Relaxed surfaces of Zr3Mg2N5 (I4/mmm)

Miller indices refer to the conventional cell with roughly a = 3.2 Å, c = 22.3 Å. A slab's termination, or an adsorbate's site, needn't be the most stable one. Unless it was free, the lattice is the bulk crystal's, which may come from another functional.

A (001) slab (2 Mg, 5 N and 3 Zr atoms), relaxed in r2SCAN:
10
Lattice="3.2012 0 0 0 3.2012 0 0 0 23.957" pbc="T T F"
N 0 0 7.521
Zr 1.601 1.601 7.695
N 1.601 1.601 9.729
Mg 0 0 9.79
N 0 0 11.979
Zr 1.601 1.601 11.979
Mg 0 0 14.167
N 1.601 1.601 14.228
Zr 1.601 1.601 16.262
N 0 0 16.436

A (110) slab (10 Mg, 25 N and 15 Zr atoms), relaxed in r2SCAN:
50
Lattice="4.5272 0 0 -2.2636 11.2122 0 0 0 24.0544" pbc="T T F"
N 0 2.237 7.458
N 2.264 4.524 7.536
N 0 6.689 7.536
N 2.264 8.975 7.458
Zr 0 0 7.572
N 2.264 0 7.558
Mg 2.264 2.189 7.577
Zr 0 4.365 7.58
Zr 2.264 6.847 7.58
Mg 0 9.023 7.577
N 0 0 9.702
N 0 4.452 9.719
N 2.264 6.76 9.719
Zr 2.264 0 9.784
Mg 0 2.196 9.783
N 2.264 2.233 9.79
Zr 2.264 4.329 9.783
Zr 0 6.884 9.783
N 0 8.979 9.79
Mg 2.264 9.016 9.783
Zr 0 0 12.027
N 2.264 0 12.027
N 0 2.23 12.027
Mg 2.264 2.192 12.027
Zr 0 4.347 12.027
N 2.264 4.49 12.027
N 0 6.722 12.027
Zr 2.264 6.865 12.027
Mg 0 9.02 12.027
N 2.264 8.982 12.027
Zr 2.264 0 14.27
Mg 0 2.196 14.271
N 2.264 2.233 14.265
Zr 2.264 4.329 14.271
N 0 4.452 14.335
N 2.264 6.76 14.335
Zr 0 6.884 14.271
N 0 8.979 14.265
Mg 2.264 9.016 14.271
N 0 0 14.352
Zr 0 0 16.482
N 2.264 0 16.496
Mg 2.264 2.189 16.477
Zr 0 4.365 16.474
N 2.264 4.524 16.518
N 0 6.689 16.518
Zr 2.264 6.847 16.474
Mg 0 9.023 16.477
N 0 2.237 16.597
N 2.264 8.975 16.597
